Relaxed structures from a DFT study of these cases:
- the reaction O-H* + Ru(tmm)(CO)3 → O-Ru(CO)3(tmm·H)* (Ru(tmm)(CO)3 = tricarbonyl(trimethylenemethane)ruthenium) at a full inhibitor layer of (dimethylamino)trimethylsilane (bound by SiMe3(NMe2) + H* → SiC3H9* + C2H7N; 2.0 per nm²), less one molecule per cell, on β-Si3N4(0001) with 6.0 OH and 6.0 NH per nm²
- tricarbonyl(trimethylenemethane)ruthenium adsorbed on a full inhibitor layer of (dimethylamino)trimethylsilane (bound by SiMe3(NMe2) + H* → SiC3H9* + C2H7N; 2.0 per nm²), less one molecule per cell, on β-Si3N4(0001) with 6.0 OH and 6.0 NH per nm²
- the reaction Ru(tmm)(CO)3 → Ru(tmm)(CO)2* + CO (Ru(tmm)(CO)3 = tricarbonyl(trimethylenemethane)ruthenium) at a full inhibitor layer of (dimethylamino)trimethylsilane (bound by SiMe3(NMe2) + H* → SiC3H9* + C2H7N; 2.0 per nm²), less one molecule per cell, on β-Si3N4(0001) with 6.0 OH and 6.0 NH per nm²
- the reaction O-H* + Ru(tmm)(CO)3 → O-Ru(CO)3(tmm·H)* (Ru(tmm)(CO)3 = tricarbonyl(trimethylenemethane)ruthenium) at a full inhibitor layer of (dimethylamino)trimethylsilane (bound by SiMe3(NMe2) + H* → SiC3H9* + C2H7N; 2.0 per nm²) on β-Si3N4(0001) with 6.0 OH and 6.0 NH per nm²
- the reaction Ru(tmm)(CO)3 → Ru(tmm)(CO)2* + CO (Ru(tmm)(CO)3 = tricarbonyl(trimethylenemethane)ruthenium) at a full inhibitor layer of (dimethylamino)trimethylsilane (bound by SiMe3(NMe2) + H* → SiC3H9* + C2H7N; 2.0 per nm²) on β-Si3N4(0001) with 6.0 OH and 6.0 NH per nm²
- tricarbonyl(trimethylenemethane)ruthenium adsorbed on a full inhibitor layer of (dimethylamino)trimethylsilane (bound by SiMe3(NMe2) + H* → SiC3H9* + C2H7N; 2.0 per nm²) on β-Si3N4(0001) with 6.0 OH and 6.0 NH per nm²

They can include metastable forms and reference structures, such as a clean host or a free molecule. Learned potentials proposed many of the starting structures, and made any amorphous part.

A slab (C16H66N60O12RuSi48), relaxed in r2SCAN+rVV10 with the first 60 atoms held:
203
Lattice="13.1581 0 0 -6.5791 11.3953 0 0 0 32.5" pbc="T T F"
H 10.907 0.976 6
H 6.859 1.361 6
H 1.971 1.461 6
H 4.328 4.775 6
H 0.28 5.159 6
H 8.55 5.26 6
H -2.251 8.573 6
H 6.859 8.958 6
H 1.971 9.058 6
H 4.546 1.866 6.36
H -0.657 2.727 6.36
H 9.269 3.005 6.359
H -2.033 5.664 6.36
H 5.922 6.525 6.36
H 2.689 6.803 6.359
H 4.546 9.463 6.36
H -0.657 10.323 6.36
H -3.89 10.602 6.359
N 8.772 0 7.197
Si 10.487 0.212 7.197
Si 7.731 1.379 7.197
Si 1.52 2.207 7.197
N -0.203 2.392 7.197
N 4.609 2.426 7.197
N 8.752 2.779 7.197
N 2.193 3.798 7.197
Si 3.908 4.011 7.197
Si 1.152 5.177 7.197
Si 8.099 6.006 7.197
N -1.97 6.225 7.197
N 6.376 6.191 7.197
N 2.173 6.577 7.197
N -4.386 7.597 7.197
Si -2.672 7.809 7.197
Si 7.731 8.975 7.197
Si 1.52 9.804 7.197
N -0.203 9.989 7.197
N 4.609 10.023 7.197
N -4.406 10.375 7.197
N 4.386 0 8.649
N 10.985 1.02 8.649
N 1.97 1.372 8.649
N 6.783 1.406 8.649
Si 5.059 1.591 8.649
Si -1.152 2.42 8.649
Si 9.251 3.586 8.649
N -2.193 3.799 8.649
N 4.406 4.818 8.649
N 0.203 5.205 8.649
N 8.549 5.171 8.649
Si -1.52 5.389 8.649
Si 5.427 6.218 8.649
Si 2.672 7.384 8.649
N 4.386 7.597 8.649
N -2.173 8.617 8.649
N 1.97 8.969 8.649
N 6.782 9.003 8.649
Si 5.059 9.188 8.649
Si -1.152 10.017 8.649
Si -3.908 11.183 8.649
N 8.769 0.001 10.118
Si 10.487 0.203 10.112
Si 7.738 1.393 10.093
Si 1.506 2.207 10.091
N -0.22 2.38 10.1
N 4.617 2.413 10.103
N 8.771 2.79 10.1
N 2.189 3.799 10.12
Si 3.909 3.998 10.106
Si 1.158 5.188 10.092
Si 8.096 5.999 10.128
N -1.959 6.219 10.1
N 6.364 6.175 10.106
N 2.181 6.585 10.089
N -4.384 7.595 10.12
Si -2.668 7.801 10.109
Si 7.742 8.98 10.087
Si 1.506 9.807 10.091
N -0.221 9.982 10.094
N 4.611 10.01 10.093
N -4.389 10.379 10.089
N 1.986 1.379 11.524
N 6.794 1.398 11.536
N 0.218 5.233 11.54
Si 2.663 7.395 11.544
N 1.961 8.974 11.534
N 6.791 9.012 11.524
Si 5.071 9.155 11.534
Si -3.905 11.194 11.542
N 10.968 0.998 11.588
Si 5.082 1.582 11.561
Si -1.167 2.399 11.564
Si 9.264 3.615 11.558
N -2.174 3.808 11.622
N 4.394 4.789 11.576
N 8.562 5.195 11.597
Si -1.501 5.391 11.558
Si 5.422 6.186 11.569
N 4.38 7.573 11.637
N -2.174 8.596 11.578
Si -1.159 9.998 11.556
N -2.19 11.391 11.665
N -0.147 2.343 12.915
N 8.782 2.75 12.937
N 6.414 6.187 12.948
N 2.172 6.516 12.945
N -0.143 10.004 12.917
N 4.537 9.989 12.934
N -4.401 10.308 12.935
Si 7.766 1.394 12.984
Si 1.528 2.187 12.988
N 4.575 2.443 12.991
Si 3.877 4.018 13.036
Si 1.138 5.134 13
N -2 6.248 12.998
Si 7.723 8.924 12.98
Si 1.539 9.826 12.986
Si 10.489 0.191 13.054
N 2.177 3.771 13.149
Si 8.096 5.969 13.121
Si -2.686 7.834 13.055
N 8.775 0.009 13.155
N 8.774 7.581 13.151
H 4.08 1.807 13.617
H -2.537 5.61 13.587
H 2.943 6.459 13.603
H 4.063 9.353 13.572
H -3.628 10.229 13.591
H 8.56 3.411 13.685
H -0.557 10.491 13.7
H -0.604 2.569 13.786
H 5.907 6.395 13.798
H 6.021 2.108 14.049
H 1.833 0.372 14.125
H -0.625 5.744 14.081
H 5.968 9.58 14.058
H 1.832 8.033 14.183
O 2.029 1.316 14.284
O 6.812 1.578 14.288
O 0.151 5.183 14.294
O 2.045 8.977 14.301
O 6.733 9.008 14.269
O 4.274 4.869 14.383
O -2.251 8.681 14.391
O 11.066 0.77 14.463
O 8.473 5.168 14.461
O -1.947 3.494 14.813
H 4.996 0.247 15.389
C 10.251 3.675 15.391
H 0.036 10.946 15.45
H 8.481 7.839 15.544
H 1.462 6.004 15.751
H 7.066 6.857 15.84
H -2.697 6.614 15.947
Si -1.751 9.199 15.891
H 4.318 9.227 15.862
C -0.964 10.876 15.864
H 8.645 1.164 16.046
Si 3.717 4.897 15.961
H 2.774 7.183 15.998
Si 10.992 0.326 16.061
H 2.187 2.945 16.073
C 2.411 6.182 16.249
H 3.853 2.431 16.299
H -0.553 7.004 16.251
C 7.882 7.387 16.322
H 0.516 8.395 16.294
H 5.954 9.747 16.302
C 4.895 9.957 16.435
H 0.048 1.263 16.487
C 3.138 3.225 16.523
Ru 8.876 4.379 16.479
H -4.047 9.962 16.516
H 2.171 10.865 16.461
C 9.218 0.445 16.626
C 7.352 3.131 16.6
H 6.086 5.175 16.59
C -0.472 8.035 16.589
C -3.098 6.156 16.841
H 7.438 8.171 16.935
H -0.871 11.174 16.913
C 12.231 1.385 16.971
H -1.136 2.453 17.005
O 6.474 2.506 16.965
C 5.132 5.485 17.004
C -3.194 9.529 17.044
H 5.132 6.575 17.074
C 8.709 6.491 17.184
H 2.221 6.189 17.328
H 4.642 9.801 17.49
H 3.007 3.25 17.609
H -2.371 5.976 17.626
H -3.545 8.68 17.622
H 9.123 0.681 17.689
H -0.508 8.033 17.682
H -2.846 10.281 17.756
H 12.329 1.035 18.003
C 9.557 3.572 17.989
H 5.052 5.078 18.015
C 8.108 5.806 18.235
H 7.054 5.947 18.423
O 10.002 3.073 18.92
H 8.695 5.442 19.068

A slab (C9H60N60O9Si48), relaxed in r2SCAN+rVV10 with the first 60 atoms held:
186
Lattice="13.1581 0 0 -6.5791 11.3953 0 0 0 25" pbc="T T F"
H 10.907 0.976 6
H 6.859 1.361 6
H 1.971 1.461 6
H 4.328 4.775 6
H 0.28 5.159 6
H 8.55 5.26 6
H -2.251 8.573 6
H 6.859 8.958 6
H 1.971 9.058 6
H 4.546 1.866 6.36
H -0.657 2.727 6.36
H 9.269 3.005 6.359
H -2.033 5.664 6.36
H 5.922 6.525 6.36
H 2.689 6.803 6.359
H 4.546 9.463 6.36
H -0.657 10.323 6.36
H -3.89 10.602 6.359
N 8.772 0 7.197
Si 10.487 0.212 7.197
Si 7.731 1.379 7.197
Si 1.52 2.207 7.197
N -0.203 2.392 7.197
N 4.609 2.426 7.197
N 8.752 2.779 7.197
N 2.193 3.798 7.197
Si 3.908 4.011 7.197
Si 1.152 5.177 7.197
Si 8.099 6.006 7.197
N -1.97 6.225 7.197
N 6.376 6.191 7.197
N 2.173 6.577 7.197
N -4.386 7.597 7.197
Si -2.672 7.809 7.197
Si 7.731 8.975 7.197
Si 1.52 9.804 7.197
N -0.203 9.989 7.197
N 4.609 10.023 7.197
N -4.406 10.375 7.197
N 4.386 0 8.649
N 10.985 1.02 8.649
N 1.97 1.372 8.649
N 6.783 1.406 8.649
Si 5.059 1.591 8.649
Si -1.152 2.42 8.649
Si 9.251 3.586 8.649
N -2.193 3.799 8.649
N 4.406 4.818 8.649
N 0.203 5.205 8.649
N 8.549 5.171 8.649
Si -1.52 5.389 8.649
Si 5.427 6.218 8.649
Si 2.672 7.384 8.649
N 4.386 7.597 8.649
N -2.173 8.617 8.649
N 1.97 8.969 8.649
N 6.782 9.003 8.649
Si 5.059 9.188 8.649
Si -1.152 10.017 8.649
Si -3.908 11.183 8.649
N 8.769 0.001 10.12
Si 10.49 0.2 10.102
Si 7.737 1.391 10.099
Si 1.509 2.209 10.095
N -0.219 2.391 10.098
N 4.617 2.411 10.103
N 8.765 2.789 10.095
N 2.191 3.8 10.119
Si 3.911 3.999 10.102
Si 1.158 5.19 10.099
Si 8.087 6.008 10.095
N -1.962 6.209 10.103
N 6.36 6.191 10.099
N 2.186 6.589 10.097
N -4.388 7.599 10.118
Si -2.668 7.797 10.102
Si 7.737 8.988 10.099
Si 1.508 9.805 10.096
N -0.219 9.988 10.098
N 4.616 10.007 10.104
N -4.393 10.386 10.095
N 1.976 1.382 11.535
N 0.219 5.226 11.549
N 8.555 5.18 11.535
N 1.973 8.979 11.539
N 10.982 1 11.556
N 6.798 1.43 11.55
Si 5.078 1.586 11.569
Si -1.156 2.4 11.565
Si 9.249 3.6 11.554
N 4.402 4.799 11.557
Si -1.501 5.382 11.567
Si 5.423 6.199 11.567
Si 2.669 7.398 11.558
N -2.174 8.596 11.557
N 6.798 9.028 11.552
Si 5.078 9.182 11.57
Si -1.157 9.997 11.565
Si -3.908 11.198 11.553
N -2.191 3.793 11.663
N 4.388 7.593 11.667
N -2.19 11.392 11.664
N -0.134 2.393 12.921
N 6.446 6.19 12.924
N -0.136 9.996 12.925
Si 10.483 0.232 13.024
Si 7.725 1.342 13.016
Si 1.545 2.211 13.001
N 4.58 2.447 12.99
N 8.755 2.726 12.958
Si 3.903 4.03 13.026
Si 1.144 5.137 13.017
Si 8.125 6.01 13.001
N -1.999 6.242 12.988
N 2.17 6.524 12.961
Si -2.676 7.824 13.024
Si 7.728 8.938 13.017
Si 1.543 9.81 13.003
N 4.581 10.045 12.99
N -4.399 10.322 12.958
N -4.376 7.588 13.146
N 2.203 3.789 13.157
N 2.203 11.388 13.157
H 4.086 1.822 13.628
H 9.534 2.641 13.608
H -2.502 5.615 13.617
H 2.944 6.447 13.617
H 4.089 9.419 13.629
H -3.613 10.234 13.6
H -0.584 2.71 13.77
H 5.993 6.493 13.776
H -0.584 10.347 13.762
H 1.874 0.405 14.157
H 5.999 1.959 14.174
H 8.456 4.212 14.177
H -0.581 5.753 14.171
H 1.851 8.017 14.201
H 6.012 9.565 14.183
O 10.953 1.126 14.295
O 2.061 1.353 14.298
O 6.753 1.359 14.328
O 4.374 4.924 14.295
O 0.168 5.147 14.326
O 8.654 5.159 14.3
O -2.213 8.709 14.299
O 2.057 8.964 14.31
O 6.767 8.966 14.337
Si 10.931 1.128 15.96
Si 4.352 4.929 15.961
Si -2.204 8.775 15.962
H -3.13 11.089 15.998
H -1.363 11.116 15.981
H 0.231 1.418 16.15
H 8.518 1.724 16.122
H 1.95 5.57 16.104
H 3.365 10.256 16.141
H 3.333 2.675 16.151
H -0.586 2.981 16.168
H 9.542 3.17 16.172
H 6.815 5.182 16.158
H 6.025 6.758 16.165
H 2.999 6.996 16.181
H 0.246 8.518 16.172
H 5.097 2.585 16.295
H -3.717 6.842 16.307
H -0.547 6.944 16.281
H -4.628 8.345 16.252
H 5.13 10.189 16.298
C -2.236 10.59 16.382
C -0.653 1.945 16.516
C 9.458 2.13 16.504
C 5.938 5.725 16.517
C 2.894 5.954 16.5
C 4.215 3.174 16.563
C -3.703 7.891 16.616
C -0.628 7.996 16.569
C 4.238 10.765 16.561
H -2.23 10.738 17.465
H -0.602 1.968 17.608
H 9.393 2.15 17.596
H 5.987 5.753 17.609
H 2.814 5.965 17.59
H 4.145 10.736 17.649
H 4.131 3.146 17.653
H -3.721 7.918 17.709
H -0.574 8.039 17.66

A slab (C16H66N60O12RuSi48), relaxed in r2SCAN+rVV10 with the first 60 atoms held:
203
Lattice="13.1581 0 0 -6.5791 11.3953 0 0 0 32.5" pbc="T T F"
H 10.907 0.976 6
H 6.859 1.361 6
H 1.971 1.461 6
H 4.328 4.775 6
H 0.28 5.159 6
H 8.55 5.26 6
H -2.251 8.573 6
H 6.859 8.958 6
H 1.971 9.058 6
H 4.546 1.866 6.36
H -0.657 2.727 6.36
H 9.269 3.005 6.359
H -2.033 5.664 6.36
H 5.922 6.525 6.36
H 2.689 6.803 6.359
H 4.546 9.463 6.36
H -0.657 10.323 6.36
H -3.89 10.602 6.359
N 8.772 0 7.197
Si 10.487 0.212 7.197
Si 7.731 1.379 7.197
Si 1.52 2.207 7.197
N -0.203 2.392 7.197
N 4.609 2.426 7.197
N 8.752 2.779 7.197
N 2.193 3.798 7.197
Si 3.908 4.011 7.197
Si 1.152 5.177 7.197
Si 8.099 6.006 7.197
N -1.97 6.225 7.197
N 6.376 6.191 7.197
N 2.173 6.577 7.197
N -4.386 7.597 7.197
Si -2.672 7.809 7.197
Si 7.731 8.975 7.197
Si 1.52 9.804 7.197
N -0.203 9.989 7.197
N 4.609 10.023 7.197
N -4.406 10.375 7.197
N 4.386 0 8.649
N 10.985 1.02 8.649
N 1.97 1.372 8.649
N 6.783 1.406 8.649
Si 5.059 1.591 8.649
Si -1.152 2.42 8.649
Si 9.251 3.586 8.649
N -2.193 3.799 8.649
N 4.406 4.818 8.649
N 0.203 5.205 8.649
N 8.549 5.171 8.649
Si -1.52 5.389 8.649
Si 5.427 6.218 8.649
Si 2.672 7.384 8.649
N 4.386 7.597 8.649
N -2.173 8.617 8.649
N 1.97 8.969 8.649
N 6.782 9.003 8.649
Si 5.059 9.188 8.649
Si -1.152 10.017 8.649
Si -3.908 11.183 8.649
N 8.771 0.005 10.122
Si 10.493 0.2 10.117
Si 7.738 1.394 10.102
Si 1.502 2.208 10.096
N -0.227 2.385 10.108
N 4.623 2.412 10.106
N 8.768 2.794 10.104
N 2.188 3.796 10.111
Si 3.908 3.994 10.098
Si 1.158 5.185 10.091
Si 8.091 6.006 10.1
N -1.967 6.21 10.1
N 6.364 6.18 10.099
N 2.177 6.585 10.086
N -4.384 7.597 10.12
Si -2.664 7.8 10.104
Si 7.745 8.987 10.092
Si 1.506 9.81 10.091
N -0.22 9.997 10.095
N 4.617 10.007 10.096
N -4.389 10.387 10.095
N 1.964 1.385 11.539
N 0.212 5.22 11.533
Si 2.66 7.395 11.542
N 1.963 8.975 11.529
N 6.802 9.012 11.535
Si 5.08 9.144 11.534
N 10.989 0.977 11.601
N 6.812 1.446 11.565
Si 5.088 1.604 11.583
Si -1.165 2.39 11.579
Si 9.254 3.607 11.562
N 4.391 4.792 11.553
N 8.553 5.186 11.559
Si -1.502 5.383 11.559
Si 5.413 6.183 11.557
N 4.379 7.569 11.627
N -2.17 8.605 11.557
Si -1.159 10.012 11.561
Si -3.906 11.209 11.551
N 4.391 0.014 11.67
N -2.19 3.794 11.664
N -0.164 2.371 12.948
N 6.425 6.194 12.924
N 2.157 6.524 12.937
N -0.131 10.035 12.913
N 4.557 9.954 12.945
N -4.403 10.326 12.943
Si 7.758 1.349 13.025
Si 1.518 2.206 13.006
N 4.586 2.473 12.998
N 8.778 2.744 12.984
Si 3.875 4.039 13.023
Si 1.137 5.138 12.995
Si 8.102 6.036 13.01
N -2.004 6.255 12.973
Si -2.667 7.842 13.033
Si 7.731 8.943 13
Si 1.543 9.816 12.988
Si 10.517 0.148 13.063
N 2.178 3.782 13.133
N -4.37 7.596 13.158
N 2.224 11.386 13.152
H -2.487 5.63 13.615
H 2.923 6.457 13.604
H 4.083 9.315 13.581
H -3.638 10.27 13.61
H 4.118 1.851 13.658
H 9.54 2.685 13.658
H -0.539 10.485 13.723
H -0.612 2.632 13.819
H 5.953 6.447 13.783
H 5.988 9.523 14.142
H 1.824 0.429 14.222
H 8.413 4.213 14.153
H -0.559 5.803 14.156
H 1.788 8.016 14.188
O 2.025 1.375 14.317
H 6.082 1.99 14.273
O 4.277 4.972 14.29
O 0.163 5.164 14.297
O -2.179 8.697 14.308
O 2.029 8.954 14.293
O 6.77 8.966 14.308
O 6.819 1.363 14.353
O 8.549 5.166 14.352
O 11.064 0.746 14.475
H 4.451 0.147 14.661
H -1.988 4.06 14.767
C 10.871 3.688 15.74
H 3.882 9.148 15.712
C -2.131 11.207 15.7
H 10.83 2.621 15.833
H -1.781 6.329 15.783
Si -2.13 9.341 15.84
Si 4.025 5.057 15.944
H 1.575 5.618 16.012
Si 11.08 0.167 16.059
H 2.577 7.086 16.054
H 5.334 0.247 16.166
H 3.567 0.251 16.17
H 2.927 2.875 16.203
H 6.427 5.564 16.183
H 5.453 7.033 16.197
H 5.601 9.296 16.173
H 0.294 9.404 16.155
H 4.683 2.689 16.301
H -4.539 9.39 16.279
C 4.606 9.715 16.298
H 8.664 0.024 16.36
H 0.331 0.457 16.38
C 2.509 6.045 16.379
C 3.846 3.326 16.587
C 5.496 5.998 16.55
H -3.908 7.775 16.558
H -0.274 7.794 16.575
C -0.519 8.854 16.636
H 9.177 1.665 16.695
Ru 9.153 4.781 16.679
C -2.046 5.88 16.731
C -3.694 8.834 16.698
C 9.451 0.623 16.826
H -0.469 1.959 16.83
C 12.603 0.873 16.868
C -1.975 4.472 16.886
C 7.778 3.518 16.954
O 6.954 2.796 17.309
H 4.325 9.567 17.348
H 2.453 6.071 17.473
H 5.548 6.031 17.64
H -1.933 6.512 17.602
H 3.797 3.316 17.679
H -0.525 9.141 17.692
H -3.665 9.036 17.772
H 9.446 0.399 17.896
H 12.638 0.565 17.917
C 8.343 5.938 17.912
C 10.551 4.004 18.1
H 10.464 2.936 18.259
O 7.973 6.58 18.794
H -2.493 4.598 18.999
O 8.372 4.765 23.773
C 8.886 5.315 24.61

A slab (C15H66N60O11RuSi48), relaxed in r2SCAN+rVV10 with the first 60 atoms held:
201
Lattice="13.1581 0 0 -6.5791 11.3953 0 0 0 32.5" pbc="T T F"
H 10.907 0.976 6
H 6.859 1.361 6
H 1.971 1.461 6
H 4.328 4.775 6
H 0.28 5.159 6
H 8.55 5.26 6
H -2.251 8.573 6
H 6.859 8.958 6
H 1.971 9.058 6
H 4.546 1.866 6.36
H -0.657 2.727 6.36
H 9.269 3.005 6.359
H -2.033 5.664 6.36
H 5.922 6.525 6.36
H 2.689 6.803 6.359
H 4.546 9.463 6.36
H -0.657 10.323 6.36
H -3.89 10.602 6.359
N 8.772 0 7.197
Si 10.487 0.212 7.197
Si 7.731 1.379 7.197
Si 1.52 2.207 7.197
N -0.203 2.392 7.197
N 4.609 2.426 7.197
N 8.752 2.779 7.197
N 2.193 3.798 7.197
Si 3.908 4.011 7.197
Si 1.152 5.177 7.197
Si 8.099 6.006 7.197
N -1.97 6.225 7.197
N 6.376 6.191 7.197
N 2.173 6.577 7.197
N -4.386 7.597 7.197
Si -2.672 7.809 7.197
Si 7.731 8.975 7.197
Si 1.52 9.804 7.197
N -0.203 9.989 7.197
N 4.609 10.023 7.197
N -4.406 10.375 7.197
N 4.386 0 8.649
N 10.985 1.02 8.649
N 1.97 1.372 8.649
N 6.783 1.406 8.649
Si 5.059 1.591 8.649
Si -1.152 2.42 8.649
Si 9.251 3.586 8.649
N -2.193 3.799 8.649
N 4.406 4.818 8.649
N 0.203 5.205 8.649
N 8.549 5.171 8.649
Si -1.52 5.389 8.649
Si 5.427 6.218 8.649
Si 2.672 7.384 8.649
N 4.386 7.597 8.649
N -2.173 8.617 8.649
N 1.97 8.969 8.649
N 6.782 9.003 8.649
Si 5.059 9.188 8.649
Si -1.152 10.017 8.649
Si -3.908 11.183 8.649
N 8.771 0.005 10.122
Si 10.493 0.2 10.117
Si 7.738 1.394 10.102
Si 1.502 2.208 10.096
N -0.227 2.385 10.108
N 4.623 2.412 10.106
N 8.768 2.794 10.104
N 2.188 3.796 10.11
Si 3.908 3.994 10.098
Si 1.158 5.185 10.091
Si 8.091 6.006 10.1
N -1.966 6.21 10.1
N 6.364 6.18 10.099
N 2.177 6.585 10.086
N -4.383 7.596 10.12
Si -2.664 7.8 10.103
Si 7.745 8.987 10.092
Si 1.506 9.81 10.091
N -0.22 9.997 10.095
N 4.617 10.007 10.096
N -4.389 10.387 10.095
N 1.963 1.385 11.539
N 0.212 5.22 11.533
Si 2.66 7.395 11.541
N 1.963 8.975 11.528
N 6.802 9.012 11.535
Si 5.081 9.144 11.534
N 10.989 0.977 11.602
N 6.812 1.446 11.565
Si 5.088 1.604 11.583
Si -1.165 2.39 11.579
Si 9.254 3.606 11.563
N 4.392 4.792 11.553
N 8.553 5.186 11.559
Si -1.502 5.383 11.559
Si 5.413 6.183 11.557
N 4.379 7.569 11.626
N -2.17 8.605 11.556
Si -1.159 10.013 11.561
Si -3.906 11.209 11.551
N 4.391 0.014 11.67
N -2.19 3.794 11.664
N -0.164 2.372 12.949
N 6.425 6.194 12.924
N 2.157 6.524 12.937
N -0.131 10.034 12.913
N 4.557 9.954 12.945
N -4.403 10.325 12.943
Si 7.758 1.348 13.024
Si 1.519 2.206 13.006
N 4.586 2.473 12.998
N 8.777 2.743 12.984
Si 3.875 4.039 13.023
Si 1.138 5.138 12.995
Si 8.102 6.035 13.009
N -2.004 6.255 12.973
Si -2.668 7.843 13.032
Si 7.731 8.943 13
Si 1.543 9.816 12.988
Si 10.517 0.147 13.064
N 2.178 3.783 13.133
N -4.37 7.595 13.158
N 2.224 11.385 13.151
H -2.488 5.631 13.615
H 2.922 6.458 13.604
H 4.082 9.315 13.58
H -3.638 10.27 13.609
H 4.118 1.851 13.658
H 9.539 2.684 13.658
H -0.539 10.482 13.724
H -0.611 2.639 13.818
H 5.953 6.449 13.782
H 8.414 4.211 14.149
H 5.987 9.522 14.139
H 1.825 0.43 14.223
H -0.557 5.803 14.158
H 1.786 8.017 14.19
O 2.026 1.376 14.317
H 6.085 1.989 14.279
O 4.278 4.972 14.29
O 0.165 5.166 14.298
O -2.181 8.701 14.307
O 2.028 8.954 14.293
O 6.77 8.966 14.308
O 6.819 1.359 14.354
O 8.549 5.164 14.351
O 11.063 0.744 14.476
H 4.456 0.148 14.668
H -1.991 4.063 14.752
C 10.877 3.689 15.727
H 3.877 9.149 15.709
C -2.137 11.205 15.706
H 10.843 2.622 15.819
H -1.791 6.334 15.767
Si -2.134 9.339 15.841
Si 4.028 5.066 15.943
H 1.584 5.654 15.999
H 2.602 7.111 16.049
Si 11.084 0.165 16.06
H 3.554 0.246 16.167
H 5.321 0.246 16.185
H 2.911 2.895 16.225
H 6.434 5.556 16.179
H 5.474 7.032 16.184
H 5.597 9.291 16.168
H 0.286 9.434 16.194
H 8.66 0.086 16.334
H 4.666 2.694 16.309
H -4.539 9.406 16.302
C 4.603 9.712 16.296
H 0.338 0.444 16.376
C 2.52 6.07 16.372
C 5.507 6 16.544
H -3.928 7.775 16.529
H -0.258 7.795 16.522
C 3.837 3.341 16.598
C -0.523 8.845 16.635
Ru 9.159 4.775 16.673
C -2.048 5.883 16.717
C -3.699 8.827 16.698
C 9.464 0.63 16.839
H 9.224 1.685 16.771
H -0.455 1.951 16.819
C 12.613 0.866 16.863
C 7.782 3.51 16.938
C -1.967 4.476 16.871
O 6.956 2.787 17.285
H 4.325 9.562 17.345
H 2.458 6.095 17.466
H 5.559 6.039 17.633
H -1.932 6.515 17.587
H 3.798 3.339 17.69
H -0.545 9.075 17.704
H -3.658 8.998 17.776
H 9.445 0.343 17.894
H 12.647 0.563 17.914
C 8.349 5.924 17.913
C 10.568 4.005 18.089
H 10.489 2.936 18.25
O 7.983 6.563 18.798
H -2.473 4.6 18.987
